Relaxed structures from a DFT study of these cases:
- a 2-atom Ta cluster on Cu(111)
- a single Ta adatom on Cu(111)
- a 3-atom Ta cluster on Cu(111)
- a 4-atom Ta cluster on Cu(111)
- a 5-atom Ta cluster on Cu(111)
- a 6-atom Ta cluster on Cu(111)

They can include metastable forms and reference structures, such as a clean host or a free molecule. Learned potentials proposed many of the starting structures, and made any amorphous part.

A slab (Cu64Ta5), relaxed in PBEsol with the first 32 atoms held:
69
Lattice="10.08 0 0 5.04 8.7295 0 0 0 24.7222" pbc="T T F"
Cu 1.26 0.728 2.002
Cu 3.78 0.728 2.002
Cu 6.3 0.728 2.002
Cu 8.82 0.728 2.002
Cu 2.52 2.91 2.002
Cu 5.04 2.91 2.002
Cu 7.56 2.91 2.002
Cu 10.08 2.91 2.002
Cu 3.78 5.093 2.002
Cu 6.3 5.093 2.002
Cu 8.82 5.093 2.002
Cu 11.34 5.093 2.002
Cu 5.04 7.275 2.002
Cu 7.56 7.275 2.002
Cu 10.08 7.275 2.002
Cu 12.6 7.275 2.002
Cu 2.52 1.455 4.06
Cu 5.04 1.455 4.06
Cu 7.56 1.455 4.06
Cu 10.08 1.455 4.06
Cu 3.78 3.637 4.06
Cu 6.3 3.637 4.06
Cu 8.82 3.637 4.06
Cu 11.34 3.637 4.06
Cu 5.04 5.819 4.06
Cu 7.56 5.819 4.06
Cu 10.08 5.819 4.06
Cu 12.6 5.819 4.06
Cu 6.3 8.002 4.06
Cu 8.82 8.002 4.06
Cu 11.34 8.002 4.06
Cu 13.861 8.002 4.06
Cu 3.791 2.217 6.049
Cu 2.555 4.357 6.048
Cu 10.076 0.001 6.13
Cu 1.262 2.184 6.122
Cu 6.306 2.178 6.117
Cu 8.819 2.178 6.13
Cu 5.053 4.372 6.106
Cu 7.556 4.359 6.095
Cu 10.071 4.353 6.067
Cu 6.293 6.547 6.095
Cu 8.82 6.547 6.1
Cu 11.343 6.558 6.085
Cu 13.859 6.555 6.117
Cu 7.545 8.727 6.066
Cu 10.091 8.726 6.085
Cu 12.594 8.726 6.126
Cu 3.756 0.822 7.98
Cu 11.41 5.024 7.98
Cu 8.819 5.034 8.121
Cu 7.509 7.303 8.121
Cu 10.058 7.262 8.149
Cu 1.255 0.736 8.187
Cu 6.265 0.744 8.213
Cu 8.788 0.709 8.185
Cu 2.529 2.915 8.155
Cu 5.044 2.93 8.155
Cu 7.551 2.905 8.189
Cu 10.085 2.901 8.187
Cu 3.799 5.086 8.155
Cu 6.302 5.093 8.171
Cu 12.597 7.235 8.213
Cu 5.031 7.269 8.189
Ta 10.443 5.674 10.211
Ta 8.875 8.389 10.211
Ta 7.813 5.965 10.314
Ta 11.414 8.046 10.428
Ta 9.518 6.95 12.197

A slab (Cu64Ta6, net moment 0.8 μB), relaxed in r2SCAN+rVV10 with the first 32 atoms held:
70
Lattice="10.0709 0 0 5.0354 8.7217 0 0 0 24.7" pbc="T T F"
Cu 1.259 0.727 2
Cu 3.777 0.727 2
Cu 6.294 0.727 2
Cu 8.812 0.727 2
Cu 2.518 2.907 2
Cu 5.035 2.907 2
Cu 7.553 2.907 2
Cu 10.071 2.907 2
Cu 3.777 5.088 2
Cu 6.294 5.088 2
Cu 8.812 5.088 2
Cu 11.33 5.088 2
Cu 5.035 7.268 2
Cu 7.553 7.268 2
Cu 10.071 7.268 2
Cu 12.589 7.268 2
Cu 2.518 1.454 4.056
Cu 5.035 1.454 4.056
Cu 7.553 1.454 4.056
Cu 10.071 1.454 4.056
Cu 3.777 3.634 4.056
Cu 6.294 3.634 4.056
Cu 8.812 3.634 4.056
Cu 11.33 3.634 4.056
Cu 5.035 5.814 4.056
Cu 7.553 5.814 4.056
Cu 10.071 5.814 4.056
Cu 12.589 5.814 4.056
Cu 6.294 7.995 4.056
Cu 8.812 7.995 4.056
Cu 11.33 7.995 4.056
Cu 13.848 7.995 4.056
Cu 7.57 4.387 6.029
Cu 3.769 6.517 6.035
Cu 0.014 -0.001 6.098
Cu 2.52 0.018 6.147
Cu 5.051 0.02 6.123
Cu 1.264 2.176 6.113
Cu 6.305 2.162 6.099
Cu 8.836 2.167 6.081
Cu 5.11 4.347 6.093
Cu 12.548 4.342 6.085
Cu 10.082 4.37 6.088
Cu 6.337 6.523 6.096
Cu 11.325 6.536 6.129
Cu 8.826 6.62 6.054
Cu 12.601 8.713 6.118
Cu 3.792 2.21 6.16
Cu 7.567 3.026 7.988
Cu 3.79 4.931 7.965
Cu 8.793 5.244 7.959
Cu 5.032 7.155 7.993
Cu 10.086 2.979 8.149
Cu 3.794 0.732 8.194
Cu 6.327 0.686 8.23
Cu 8.833 0.728 8.203
Cu 1.259 0.76 8.226
Cu 2.513 2.88 8.217
Cu 12.601 7.181 8.161
Cu 10.084 7.295 8.196
Cu 5.101 2.884 8.27
Cu 11.329 5.082 8.334
Cu 7.516 7.298 8.252
Cu 6.313 5.089 8.98
Ta 8.668 4.067 10.12
Ta 3.994 6.085 10.136
Ta 7.12 2.136 10.322
Ta 5.551 8.011 10.319
Ta 9.83 1.748 10.477
Ta 12.911 8.402 10.485

A slab (Cu64Ta6), relaxed in r2SCAN+rVV10 with the first 32 atoms held:
70
Lattice="10.0709 0 0 5.0354 8.7217 0 0 0 24.7" pbc="T T F"
Cu 1.259 0.727 2
Cu 3.777 0.727 2
Cu 6.294 0.727 2
Cu 8.812 0.727 2
Cu 2.518 2.907 2
Cu 5.035 2.907 2
Cu 7.553 2.907 2
Cu 10.071 2.907 2
Cu 3.777 5.088 2
Cu 6.294 5.088 2
Cu 8.812 5.088 2
Cu 11.33 5.088 2
Cu 5.035 7.268 2
Cu 7.553 7.268 2
Cu 10.071 7.268 2
Cu 12.589 7.268 2
Cu 2.518 1.454 4.056
Cu 5.035 1.454 4.056
Cu 7.553 1.454 4.056
Cu 10.071 1.454 4.056
Cu 3.777 3.634 4.056
Cu 6.294 3.634 4.056
Cu 8.812 3.634 4.056
Cu 11.33 3.634 4.056
Cu 5.035 5.814 4.056
Cu 7.553 5.814 4.056
Cu 10.071 5.814 4.056
Cu 12.589 5.814 4.056
Cu 6.294 7.995 4.056
Cu 8.812 7.995 4.056
Cu 11.33 7.995 4.056
Cu 13.848 7.995 4.056
Cu 10.035 0.013 6.046
Cu 7.543 4.336 6.042
Cu 5.021 0.015 6.09
Cu 3.768 2.176 6.117
Cu 6.281 2.167 6.105
Cu 8.83 2.188 6.125
Cu 11.341 2.225 6.059
Cu 5.019 4.34 6.097
Cu 2.554 4.366 6.096
Cu 10.114 4.354 6.064
Cu 3.79 6.545 6.138
Cu 6.31 6.545 6.109
Cu 8.798 6.548 6.1
Cu 11.354 6.542 6.082
Cu 7.531 8.69 6.083
Cu 7.535 0.004 6.153
Cu 1.177 0.837 7.974
Cu 8.857 4.974 7.982
Cu 3.626 0.708 8.127
Cu 7.517 2.823 8.13
Cu 6.265 5.02 8.053
Cu 11.403 5.075 8.121
Cu 10.125 7.256 8.056
Cu 5.112 7.378 8.117
Cu 6.213 0.708 8.246
Cu 8.783 0.731 8.203
Cu 2.512 2.934 8.179
Cu 5.003 2.871 8.23
Cu 3.817 5.127 8.234
Cu 12.618 7.266 8.248
Cu 10.065 2.92 8.296
Cu 7.686 7.005 8.631
Ta 7.608 4.454 10.2
Ta 9.924 5.799 10.188
Ta 5.559 6.199 10.275
Ta 9.428 8.438 10.292
Ta 6.686 8.71 10.261
Ta 7.838 6.721 11.524

A slab (Cu64Ta6), relaxed in r2SCAN+rVV10 with the first 32 atoms held:
70
Lattice="10.0709 0 0 5.0354 8.7217 0 0 0 24.7" pbc="T T F"
Cu 1.259 0.727 2
Cu 3.777 0.727 2
Cu 6.294 0.727 2
Cu 8.812 0.727 2
Cu 2.518 2.907 2
Cu 5.035 2.907 2
Cu 7.553 2.907 2
Cu 10.071 2.907 2
Cu 3.777 5.088 2
Cu 6.294 5.088 2
Cu 8.812 5.088 2
Cu 11.33 5.088 2
Cu 5.035 7.268 2
Cu 7.553 7.268 2
Cu 10.071 7.268 2
Cu 12.589 7.268 2
Cu 2.518 1.454 4.056
Cu 5.035 1.454 4.056
Cu 7.553 1.454 4.056
Cu 10.071 1.454 4.056
Cu 3.777 3.634 4.056
Cu 6.294 3.634 4.056
Cu 8.812 3.634 4.056
Cu 11.33 3.634 4.056
Cu 5.035 5.814 4.056
Cu 7.553 5.814 4.056
Cu 10.071 5.814 4.056
Cu 12.589 5.814 4.056
Cu 6.294 7.995 4.056
Cu 8.812 7.995 4.056
Cu 11.33 7.995 4.056
Cu 13.848 7.995 4.056
Cu 10.069 4.334 6.037
Cu 2.506 0.011 6.071
Cu 7.561 0.011 6.072
Cu 1.274 2.174 6.108
Cu 3.785 2.2 6.083
Cu 6.284 2.199 6.085
Cu 8.794 2.174 6.107
Cu 2.548 4.345 6.077
Cu 7.522 4.346 6.079
Cu 5.036 4.372 6.095
Cu 6.292 6.547 6.115
Cu 8.824 6.546 6.11
Cu 11.315 6.546 6.108
Cu 13.848 6.546 6.112
Cu 10.069 8.685 6.074
Cu 10.069 0.007 6.16
Cu 3.815 0.768 8.038
Cu 6.246 0.765 8.043
Cu 8.778 4.987 8.015
Cu 11.363 4.986 8.011
Cu 10.069 2.802 8.11
Cu 7.567 7.32 8.108
Cu 12.575 7.315 8.104
Cu 1.294 0.712 8.227
Cu 8.77 0.713 8.23
Cu 5.034 2.946 8.163
Cu 3.792 5.098 8.173
Cu 6.281 5.102 8.181
Cu 5.031 7.264 8.241
Cu 2.532 2.887 8.253
Cu 7.535 2.886 8.252
Cu 10.075 7.024 8.615
Ta 10.074 4.389 10.188
Ta 12.285 5.936 10.224
Ta 7.876 5.956 10.227
Ta 8.718 8.514 10.325
Ta 11.471 8.5 10.322
Ta 10.085 6.626 11.54

A slab (Cu64Ta6), relaxed in RPBE with the first 32 atoms held:
70
Lattice="10.3891 0 0 5.1946 8.9972 0 0 0 25.4805" pbc="T T F"
Cu 1.299 0.75 2.063
Cu 3.896 0.75 2.063
Cu 6.493 0.75 2.063
Cu 9.091 0.75 2.063
Cu 2.598 2.999 2.063
Cu 5.194 2.999 2.063
Cu 7.792 2.999 2.063
Cu 10.389 2.999 2.063
Cu 3.896 5.249 2.063
Cu 6.493 5.249 2.063
Cu 9.091 5.249 2.063
Cu 11.688 5.249 2.063
Cu 5.194 7.498 2.063
Cu 7.792 7.498 2.063
Cu 10.389 7.498 2.063
Cu 12.987 7.498 2.063
Cu 2.598 1.5 4.184
Cu 5.194 1.5 4.184
Cu 7.792 1.5 4.184
Cu 10.389 1.5 4.184
Cu 3.896 3.749 4.184
Cu 6.493 3.749 4.184
Cu 9.091 3.749 4.184
Cu 11.688 3.749 4.184
Cu 5.194 5.998 4.184
Cu 7.792 5.998 4.184
Cu 10.389 5.998 4.184
Cu 12.987 5.998 4.184
Cu 6.493 8.248 4.184
Cu 9.091 8.248 4.184
Cu 11.688 8.248 4.184
Cu 14.286 8.248 4.184
Cu 7.797 4.523 6.21
Cu 3.878 6.717 6.225
Cu 9.087 6.821 6.243
Cu 2.578 0.015 6.337
Cu 5.199 0.016 6.306
Cu 6.493 2.225 6.285
Cu 9.099 2.232 6.274
Cu 11.67 2.241 6.307
Cu 3.899 2.272 6.34
Cu 5.256 4.478 6.284
Cu 10.387 4.502 6.281
Cu 12.938 4.476 6.266
Cu 6.52 6.727 6.273
Cu 11.676 6.741 6.314
Cu 5.191 8.992 6.288
Cu 12.987 8.982 6.31
Cu 7.777 3.124 8.232
Cu 3.891 5.085 8.225
Cu 9.054 5.402 8.217
Cu 5.183 7.37 8.238
Cu 3.894 0.749 8.431
Cu 2.579 2.967 8.442
Cu 10.377 3.075 8.436
Cu 12.987 7.402 8.442
Cu 10.379 7.519 8.423
Cu 6.509 0.692 8.496
Cu 9.091 0.746 8.464
Cu 1.272 0.79 8.497
Cu 5.244 2.962 8.528
Cu 11.671 5.238 8.544
Cu 7.728 7.529 8.512
Cu 6.489 5.246 9.331
Ta 8.857 4.144 10.414
Ta 4.139 6.328 10.43
Ta 7.325 2.183 10.614
Ta 5.677 8.284 10.616
Ta 10.041 1.784 10.796
Ta 13.348 8.685 10.802

A slab (Cu64Ta6), relaxed in PBEsol with the first 32 atoms held:
70
Lattice="10.08 0 0 5.04 8.7295 0 0 0 24.7222" pbc="T T F"
Cu 1.26 0.728 2.002
Cu 3.78 0.728 2.002
Cu 6.3 0.728 2.002
Cu 8.82 0.728 2.002
Cu 2.52 2.91 2.002
Cu 5.04 2.91 2.002
Cu 7.56 2.91 2.002
Cu 10.08 2.91 2.002
Cu 3.78 5.093 2.002
Cu 6.3 5.093 2.002
Cu 8.82 5.093 2.002
Cu 11.34 5.093 2.002
Cu 5.04 7.275 2.002
Cu 7.56 7.275 2.002
Cu 10.08 7.275 2.002
Cu 12.6 7.275 2.002
Cu 2.52 1.455 4.06
Cu 5.04 1.455 4.06
Cu 7.56 1.455 4.06
Cu 10.08 1.455 4.06
Cu 3.78 3.637 4.06
Cu 6.3 3.637 4.06
Cu 8.82 3.637 4.06
Cu 11.34 3.637 4.06
Cu 5.04 5.819 4.06
Cu 7.56 5.819 4.06
Cu 10.08 5.819 4.06
Cu 12.6 5.819 4.06
Cu 6.3 8.002 4.06
Cu 8.82 8.002 4.06
Cu 11.34 8.002 4.06
Cu 13.861 8.002 4.06
Cu 7.565 4.387 6.033
Cu 3.761 6.516 6.04
Cu 2.508 0.013 6.15
Cu 5.043 0.014 6.127
Cu 6.298 2.158 6.104
Cu 8.83 2.164 6.087
Cu 11.332 2.173 6.119
Cu 5.103 4.344 6.099
Cu 12.549 4.341 6.088
Cu 10.079 4.37 6.094
Cu 6.331 6.524 6.101
Cu 11.324 6.536 6.134
Cu 8.822 6.621 6.058
Cu 5.041 8.723 6.104
Cu 12.6 8.715 6.124
Cu 3.782 2.205 6.162
Cu 7.556 3.024 7.993
Cu 3.781 4.928 7.973
Cu 8.786 5.245 7.966
Cu 5.025 7.155 7.998
Cu 3.782 0.727 8.194
Cu 6.316 0.677 8.237
Cu 8.826 0.722 8.206
Cu 1.246 0.758 8.233
Cu 2.502 2.877 8.219
Cu 10.079 2.977 8.157
Cu 12.6 7.181 8.169
Cu 10.078 7.296 8.199
Cu 5.091 2.878 8.277
Cu 11.325 5.08 8.335
Cu 7.508 7.301 8.259
Cu 6.302 5.089 8.975
Ta 8.656 4.052 10.114
Ta 3.983 6.098 10.132
Ta 7.1 2.127 10.309
Ta 5.548 8.018 10.306
Ta 9.804 1.734 10.471
Ta 12.925 8.415 10.479

A slab (Cu64Ta6), relaxed in RPBE with the first 32 atoms held:
70
Lattice="10.3891 0 0 5.1946 8.9972 0 0 0 25.4805" pbc="T T F"
Cu 1.299 0.75 2.063
Cu 3.896 0.75 2.063
Cu 6.493 0.75 2.063
Cu 9.091 0.75 2.063
Cu 2.598 2.999 2.063
Cu 5.194 2.999 2.063
Cu 7.792 2.999 2.063
Cu 10.389 2.999 2.063
Cu 3.896 5.249 2.063
Cu 6.493 5.249 2.063
Cu 9.091 5.249 2.063
Cu 11.688 5.249 2.063
Cu 5.194 7.498 2.063
Cu 7.792 7.498 2.063
Cu 10.389 7.498 2.063
Cu 12.987 7.498 2.063
Cu 2.598 1.5 4.184
Cu 5.194 1.5 4.184
Cu 7.792 1.5 4.184
Cu 10.389 1.5 4.184
Cu 3.896 3.749 4.184
Cu 6.493 3.749 4.184
Cu 9.091 3.749 4.184
Cu 11.688 3.749 4.184
Cu 5.194 5.998 4.184
Cu 7.792 5.998 4.184
Cu 10.389 5.998 4.184
Cu 12.987 5.998 4.184
Cu 6.493 8.248 4.184
Cu 9.091 8.248 4.184
Cu 11.688 8.248 4.184
Cu 14.286 8.248 4.184
Cu 10.36 0.011 6.241
Cu 7.78 4.477 6.225
Cu 10.432 4.49 6.245
Cu 5.173 0.01 6.278
Cu 7.771 0.006 6.335
Cu 3.885 2.241 6.304
Cu 6.476 2.235 6.292
Cu 9.105 2.258 6.31
Cu 11.695 2.289 6.25
Cu 2.633 4.507 6.287
Cu 5.178 4.48 6.283
Cu 3.912 6.756 6.326
Cu 6.508 6.751 6.295
Cu 9.079 6.752 6.283
Cu 11.71 6.75 6.27
Cu 7.769 8.966 6.274
Cu 1.217 0.864 8.247
Cu 9.137 5.128 8.224
Cu 6.463 5.176 8.309
Cu 10.442 7.483 8.316
Cu 3.742 0.732 8.395
Cu 9.062 0.753 8.436
Cu 7.751 2.914 8.381
Cu 2.588 3.03 8.419
Cu 11.755 5.238 8.377
Cu 5.277 7.608 8.388
Cu 6.4 0.727 8.495
Cu 5.158 2.966 8.472
Cu 10.377 3.015 8.548
Cu 3.942 5.297 8.487
Cu 13.013 7.497 8.485
Cu 7.934 7.213 8.885
Ta 7.865 4.625 10.491
Ta 10.195 5.983 10.484
Ta 5.807 6.39 10.589
Ta 9.669 8.639 10.605
Ta 6.925 8.905 10.579
Ta 8.096 6.896 11.867

A slab (Cu64Ta6), relaxed in PBEsol with the first 32 atoms held:
70
Lattice="10.08 0 0 5.04 8.7295 0 0 0 24.7222" pbc="T T F"
Cu 1.26 0.728 2.002
Cu 3.78 0.728 2.002
Cu 6.3 0.728 2.002
Cu 8.82 0.728 2.002
Cu 2.52 2.91 2.002
Cu 5.04 2.91 2.002
Cu 7.56 2.91 2.002
Cu 10.08 2.91 2.002
Cu 3.78 5.093 2.002
Cu 6.3 5.093 2.002
Cu 8.82 5.093 2.002
Cu 11.34 5.093 2.002
Cu 5.04 7.275 2.002
Cu 7.56 7.275 2.002
Cu 10.08 7.275 2.002
Cu 12.6 7.275 2.002
Cu 2.52 1.455 4.06
Cu 5.04 1.455 4.06
Cu 7.56 1.455 4.06
Cu 10.08 1.455 4.06
Cu 3.78 3.637 4.06
Cu 6.3 3.637 4.06
Cu 8.82 3.637 4.06
Cu 11.34 3.637 4.06
Cu 5.04 5.819 4.06
Cu 7.56 5.819 4.06
Cu 10.08 5.819 4.06
Cu 12.6 5.819 4.06
Cu 6.3 8.002 4.06
Cu 8.82 8.002 4.06
Cu 11.34 8.002 4.06
Cu 13.861 8.002 4.06
Cu 7.55 4.34 6.046
Cu 5.024 0.014 6.094
Cu 10.045 0.012 6.052
Cu 3.772 2.178 6.122
Cu 6.286 2.168 6.111
Cu 8.838 2.19 6.13
Cu 11.351 2.227 6.065
Cu 5.024 4.345 6.102
Cu 2.557 4.371 6.102
Cu 10.122 4.358 6.068
Cu 11.364 6.548 6.085
Cu 3.793 6.551 6.143
Cu 6.314 6.551 6.114
Cu 8.806 6.553 6.101
Cu 7.537 8.698 6.089
Cu 7.541 0.004 6.156
Cu 1.176 0.839 7.982
Cu 8.863 4.983 7.988
Cu 3.63 0.713 8.133
Cu 7.524 2.825 8.135
Cu 6.273 5.024 8.059
Cu 11.413 5.078 8.126
Cu 10.133 7.26 8.06
Cu 5.112 7.385 8.124
Cu 6.219 0.705 8.249
Cu 8.791 0.731 8.207
Cu 2.514 2.936 8.185
Cu 5.008 2.875 8.238
Cu 3.821 5.131 8.242
Cu 10.07 2.926 8.304
Cu 12.627 7.272 8.254
Cu 7.691 7.018 8.625
Ta 7.622 4.457 10.197
Ta 9.934 5.8 10.183
Ta 5.581 6.201 10.268
Ta 9.434 8.431 10.283
Ta 6.698 8.708 10.26
Ta 7.849 6.722 11.511
